Relaxed structures from a DFT study of Hf(OMe)4 adsorbed on bare Mo(110)

They can include metastable forms and reference structures, such as a clean host or a free molecule. Learned potentials proposed many of the starting structures, and made any amorphous part.

A slab (C4H12HfMo64O4), relaxed in r2SCAN+rVV10 with the first 32 atoms held:
85
Lattice="10.8912 0 0 -3.6304 10.2683 0 0 0 31" pbc="T T F"
Mo 0.908 1.284 5
Mo 3.63 1.284 5
Mo 6.353 1.284 5
Mo 9.076 1.284 5
Mo 0 3.851 5
Mo 2.723 3.851 5
Mo 5.446 3.851 5
Mo 8.168 3.851 5
Mo -0.908 6.418 5
Mo 1.815 6.418 5
Mo 4.538 6.418 5
Mo 7.261 6.418 5
Mo -1.815 8.985 5
Mo 0.908 8.985 5
Mo 3.63 8.985 5
Mo 6.353 8.985 5
Mo 0 0 7.223
Mo 2.723 0 7.223
Mo 5.446 0 7.223
Mo 8.168 0 7.223
Mo -0.908 2.567 7.223
Mo 1.815 2.567 7.223
Mo 4.538 2.567 7.223
Mo 7.261 2.567 7.223
Mo -1.815 5.134 7.223
Mo 0.908 5.134 7.223
Mo 3.63 5.134 7.223
Mo 6.353 5.134 7.223
Mo -2.723 7.701 7.223
Mo 0 7.701 7.223
Mo 2.723 7.701 7.223
Mo 5.446 7.701 7.223
Mo -0.009 3.839 9.443
Mo 4.543 6.422 9.44
Mo 0.909 8.989 9.441
Mo 3.65 9.014 9.411
Mo 0.912 1.28 9.452
Mo 3.633 1.282 9.451
Mo 6.351 1.286 9.453
Mo 9.084 1.293 9.458
Mo 2.712 3.865 9.464
Mo 5.421 3.864 9.464
Mo 8.161 3.854 9.453
Mo -0.891 6.407 9.462
Mo 1.807 6.405 9.454
Mo 7.259 6.421 9.452
Mo -1.795 8.967 9.465
Mo 6.358 8.98 9.454
Mo 2.768 7.754 11.504
Mo 5.456 0.012 11.597
Mo 1.808 2.536 11.561
Mo 4.538 2.546 11.587
Mo 9.963 2.53 11.564
Mo 7.25 2.564 11.59
Mo 6.344 5.138 11.575
Mo 9.046 5.122 11.565
Mo 5.457 7.707 11.603
Mo 8.15 7.696 11.582
Mo -3.627 10.257 11.593
Mo -0.9 10.266 11.58
Mo 4.528 10.252 11.578
Mo 0.867 5.079 11.66
Mo 3.658 5.141 11.764
Mo 0.005 7.745 11.751
O 0.817 5.075 13.792
O 3.502 5.228 13.87
O 0.141 7.669 13.881
Hf 2.047 6.76 14
H -1.188 5.361 14.261
H -0.57 3.688 14.424
H -0.023 9.663 14.445
H 4.551 3.577 14.527
H 2.776 3.415 14.577
C -0.325 4.747 14.562
C 3.614 4.105 14.733
H -1.482 8.668 14.672
C -0.39 8.669 14.739
H -0.127 4.935 15.624
O 2.627 7.708 15.563
H 3.618 4.447 15.774
H -0.081 8.467 15.769
H 3.792 9.386 15.801
C 3.199 8.681 16.39
H 2.418 9.239 16.919
H 3.85 8.211 17.134

A slab (C4H12HfMo64O4), relaxed in r2SCAN+rVV10 with the first 32 atoms held:
85
Lattice="10.8912 0 0 -3.6304 10.2683 0 0 0 31" pbc="T T F"
Mo 0.908 1.284 5
Mo 3.63 1.284 5
Mo 6.353 1.284 5
Mo 9.076 1.284 5
Mo 0 3.851 5
Mo 2.723 3.851 5
Mo 5.446 3.851 5
Mo 8.168 3.851 5
Mo -0.908 6.418 5
Mo 1.815 6.418 5
Mo 4.538 6.418 5
Mo 7.261 6.418 5
Mo -1.815 8.985 5
Mo 0.908 8.985 5
Mo 3.63 8.985 5
Mo 6.353 8.985 5
Mo 0 0 7.223
Mo 2.723 0 7.223
Mo 5.446 0 7.223
Mo 8.168 0 7.223
Mo -0.908 2.567 7.223
Mo 1.815 2.567 7.223
Mo 4.538 2.567 7.223
Mo 7.261 2.567 7.223
Mo -1.815 5.134 7.223
Mo 0.908 5.134 7.223
Mo 3.63 5.134 7.223
Mo 6.353 5.134 7.223
Mo -2.723 7.701 7.223
Mo 0 7.701 7.223
Mo 2.723 7.701 7.223
Mo 5.446 7.701 7.223
Mo 3.623 1.272 9.443
Mo 8.172 3.853 9.441
Mo 4.539 6.422 9.441
Mo 7.282 6.446 9.412
Mo 0.901 1.287 9.453
Mo 6.337 1.297 9.464
Mo 9.052 1.297 9.465
Mo 2.739 3.841 9.46
Mo 5.436 3.84 9.454
Mo -0.001 3.853 9.452
Mo -0.904 6.416 9.453
Mo 1.837 6.399 9.463
Mo -1.808 8.996 9.458
Mo 0.914 8.978 9.451
Mo 3.633 8.985 9.452
Mo 6.349 8.987 9.453
Mo 6.394 5.191 11.505
Mo 1.788 2.555 11.565
Mo 9.98 2.575 11.581
Mo -1.806 5.148 11.597
Mo 0.893 5.127 11.581
Mo 0 7.689 11.588
Mo 2.729 7.699 11.582
Mo 5.453 7.712 11.599
Mo 8.157 7.686 11.579
Mo -0.935 10.237 11.561
Mo 1.815 10.231 11.564
Mo 4.539 10.25 11.583
Mo 7.249 10.267 11.592
Mo 4.495 2.512 11.66
Mo 7.3 2.585 11.756
Mo 3.631 5.173 11.761
O 4.499 2.436 13.779
O 7.181 2.69 13.889
O 3.778 5.101 13.885
Hf 5.652 4.157 14.004
H 5.395 0.63 14.277
H 3.61 0.686 14.407
H 9.114 3.229 14.431
H 3.364 7.054 14.451
C 4.533 1.255 14.559
H 8.684 1.519 14.683
C 8.309 2.546 14.739
H 2.063 5.871 14.737
C 3.147 6.021 14.762
H 4.627 1.512 15.621
O 6.335 5.058 15.555
H 8.023 2.779 15.77
H 3.52 5.871 15.779
H 7.487 6.749 15.765
C 7.039 5.954 16.368
H 7.837 5.432 16.907
H 6.367 6.408 17.103

A slab (C4H12HfMo64O4), relaxed in r2SCAN+rVV10 with the first 32 atoms held:
85
Lattice="10.8912 0 0 -3.6304 10.2683 0 0 0 31" pbc="T T F"
Mo 0.908 1.284 5
Mo 3.63 1.284 5
Mo 6.353 1.284 5
Mo 9.076 1.284 5
Mo 0 3.851 5
Mo 2.723 3.851 5
Mo 5.446 3.851 5
Mo 8.168 3.851 5
Mo -0.908 6.418 5
Mo 1.815 6.418 5
Mo 4.538 6.418 5
Mo 7.261 6.418 5
Mo -1.815 8.985 5
Mo 0.908 8.985 5
Mo 3.63 8.985 5
Mo 6.353 8.985 5
Mo 0 0 7.223
Mo 2.723 0 7.223
Mo 5.446 0 7.223
Mo 8.168 0 7.223
Mo -0.908 2.567 7.223
Mo 1.815 2.567 7.223
Mo 4.538 2.567 7.223
Mo 7.261 2.567 7.223
Mo -1.815 5.134 7.223
Mo 0.908 5.134 7.223
Mo 3.63 5.134 7.223
Mo 6.353 5.134 7.223
Mo -2.723 7.701 7.223
Mo 0 7.701 7.223
Mo 2.723 7.701 7.223
Mo 5.446 7.701 7.223
Mo 5.451 3.855 9.443
Mo 1.811 6.425 9.436
Mo 4.539 6.42 9.448
Mo -1.822 8.979 9.445
Mo 3.621 8.994 9.446
Mo 6.35 8.983 9.446
Mo 0.92 1.276 9.468
Mo 3.635 1.279 9.479
Mo 6.347 1.295 9.455
Mo 9.079 1.285 9.454
Mo 0.004 3.839 9.455
Mo 2.723 3.842 9.459
Mo 8.168 3.845 9.458
Mo -0.907 6.418 9.451
Mo 7.265 6.416 9.458
Mo 0.893 8.999 9.451
Mo 3.643 5.189 11.531
Mo 8.202 0.007 11.566
Mo -0.884 2.568 11.599
Mo 7.244 2.588 11.602
Mo -1.809 5.119 11.6
Mo 0.887 5.146 11.574
Mo 6.36 5.124 11.59
Mo 0 7.664 11.563
Mo 2.715 7.693 11.553
Mo 5.458 7.702 11.581
Mo 8.139 7.667 11.567
Mo 7.235 10.267 11.577
Mo 1.814 2.631 11.651
Mo 4.558 2.563 11.653
Mo -0.958 10.182 11.663
Mo 1.851 10.262 11.686
O 3.212 2.813 13.511
H 2.821 4.837 13.826
O 2.063 9.99 13.884
O -1.086 10.179 13.903
H 7.659 0.305 14.22
Hf 4.173 1.036 14.152
H 0.546 0.015 14.414
C 3.206 3.961 14.377
H -2.343 8.664 14.508
H 3.674 8.841 14.46
C 3.282 9.854 14.597
H 4.217 4.164 14.734
C -2.177 9.73 14.69
H 2.527 3.778 15.214
H 3.114 10.049 15.661
H -1.963 9.894 15.752
O 4.645 1.684 15.901
H 6.316 2.361 16.893
C 5.226 2.337 16.993
H 4.864 3.368 17.06
H 4.97 1.82 17.922

A slab (C4H12HfMo64O4), relaxed in rev-vdW-DF2 with the first 32 atoms held:
85
Lattice="10.9054 0 0 -3.6351 10.2817 0 0 0 31.0403" pbc="T T F"
Mo 0.909 1.286 5.006
Mo 3.635 1.286 5.006
Mo 6.361 1.286 5.006
Mo 9.088 1.286 5.006
Mo 0 3.856 5.006
Mo 2.727 3.856 5.006
Mo 5.453 3.856 5.006
Mo 8.179 3.856 5.006
Mo -0.909 6.426 5.006
Mo 1.817 6.426 5.006
Mo 4.544 6.426 5.006
Mo 7.27 6.426 5.006
Mo -1.817 8.997 5.006
Mo 0.909 8.997 5.006
Mo 3.635 8.997 5.006
Mo 6.361 8.997 5.006
Mo 0 0 7.232
Mo 2.727 0 7.232
Mo 5.453 0 7.232
Mo 8.179 0 7.232
Mo -0.909 2.57 7.232
Mo 1.817 2.57 7.232
Mo 4.544 2.57 7.232
Mo 7.27 2.57 7.232
Mo -1.817 5.141 7.232
Mo 0.909 5.141 7.232
Mo 3.635 5.141 7.232
Mo 6.361 5.141 7.232
Mo -2.727 7.711 7.232
Mo 0 7.711 7.232
Mo 2.727 7.711 7.232
Mo 5.453 7.711 7.232
Mo 3.655 9.026 9.42
Mo 0.913 1.281 9.462
Mo 3.638 1.285 9.461
Mo 6.358 1.287 9.463
Mo 9.096 1.294 9.467
Mo -0.009 3.843 9.455
Mo 2.714 3.873 9.478
Mo 5.427 3.869 9.475
Mo 8.171 3.858 9.462
Mo -0.889 6.415 9.475
Mo 1.809 6.413 9.466
Mo 4.547 6.429 9.452
Mo 7.269 6.43 9.462
Mo -1.796 8.977 9.475
Mo 0.91 8.999 9.453
Mo 6.366 8.991 9.465
Mo 2.77 7.762 11.518
Mo 2.736 0 11.591
Mo 5.464 0.014 11.611
Mo 1.81 2.538 11.576
Mo 9.976 2.534 11.581
Mo 4.542 2.55 11.596
Mo 7.261 2.568 11.603
Mo 6.354 5.148 11.588
Mo 9.056 5.127 11.575
Mo 5.466 7.719 11.616
Mo 8.162 7.704 11.594
Mo -3.632 10.272 11.605
Mo 4.534 10.268 11.591
Mo 0.868 5.085 11.682
Mo 3.662 5.151 11.775
Mo 0.007 7.752 11.766
O 0.829 5.071 13.815
O 3.534 5.246 13.888
O 0.145 7.69 13.901
Hf 2.059 6.775 14.018
H -0.543 3.652 14.448
H -1.171 5.339 14.357
H 4.64 3.617 14.542
H -0.136 9.678 14.475
H 2.857 3.419 14.641
C -0.293 4.714 14.615
H -1.538 8.585 14.721
C 3.691 4.134 14.767
C -0.438 8.655 14.774
O 2.678 7.766 15.552
H -0.054 4.867 15.683
H 3.828 9.474 15.741
H 3.714 4.494 15.811
H -0.1 8.468 15.807
C 3.278 8.746 16.36
H 2.511 9.287 16.941
H 3.984 8.279 17.066

A slab (C4H12HfMo64O4), relaxed in vdW-DF2 with the first 32 atoms held:
85
Lattice="11.1831 0 0 -3.7277 10.5435 0 0 0 31.8308" pbc="T T F"
Mo 0.932 1.318 5.134
Mo 3.727 1.318 5.134
Mo 6.523 1.318 5.134
Mo 9.319 1.318 5.134
Mo 0 3.954 5.134
Mo 2.796 3.954 5.134
Mo 5.592 3.954 5.134
Mo 8.387 3.954 5.134
Mo -0.932 6.59 5.134
Mo 1.864 6.59 5.134
Mo 4.66 6.59 5.134
Mo 7.456 6.59 5.134
Mo -1.864 9.226 5.134
Mo 0.932 9.226 5.134
Mo 3.727 9.226 5.134
Mo 6.523 9.226 5.134
Mo 0 0 7.417
Mo 2.796 0 7.417
Mo 5.592 0 7.417
Mo 8.387 0 7.417
Mo -0.932 2.636 7.417
Mo 1.864 2.636 7.417
Mo 4.66 2.636 7.417
Mo 7.456 2.636 7.417
Mo -1.864 5.272 7.417
Mo 0.932 5.272 7.417
Mo 3.727 5.272 7.417
Mo 6.523 5.272 7.417
Mo -2.796 7.907 7.417
Mo 0 7.907 7.417
Mo 2.796 7.907 7.417
Mo 5.592 7.907 7.417
Mo 0.937 1.314 9.706
Mo 3.732 1.317 9.701
Mo 6.521 1.32 9.705
Mo 9.327 1.328 9.711
Mo -0.008 3.94 9.699
Mo 2.781 3.975 9.725
Mo 5.564 3.969 9.717
Mo 8.38 3.957 9.704
Mo -0.908 6.58 9.723
Mo 1.853 6.574 9.725
Mo 4.661 6.595 9.698
Mo 7.452 6.594 9.703
Mo -1.84 9.203 9.718
Mo 0.936 9.227 9.699
Mo 6.528 9.222 9.708
Mo 3.749 9.257 9.661
Mo 2.834 7.955 11.833
Mo 5.61 0.014 11.903
Mo 1.857 2.604 11.87
Mo 4.653 2.615 11.886
Mo 7.448 2.636 11.897
Mo 10.224 2.592 11.875
Mo 6.514 5.28 11.882
Mo 9.289 5.257 11.863
Mo 5.602 7.925 11.905
Mo 8.373 7.895 11.889
Mo -3.723 10.537 11.9
Mo -0.919 10.538 11.883
Mo 4.647 10.527 11.886
Mo 0.878 5.195 11.992
Mo 3.782 5.281 12.088
Mo -0.006 7.973 12.088
O 0.887 5.187 14.19
O 3.653 5.432 14.264
O 0.183 7.882 14.29
Hf 2.11 6.934 14.409
H -0.384 3.688 14.879
H -1.065 5.338 14.947
H 4.894 3.937 15.022
H -0.256 9.809 14.99
H 3.148 3.591 15.135
C -0.158 4.737 15.085
C 3.911 4.372 15.219
H -1.556 8.607 15.185
C -0.475 8.764 15.233
O 2.757 7.91 15.98
H 0.185 4.836 16.12
H 3.897 4.793 16.23
H -0.113 8.545 16.242
H 3.76 9.709 16.236
C 3.434 8.843 16.819
H 4.31 8.371 17.273
H 2.764 9.181 17.616
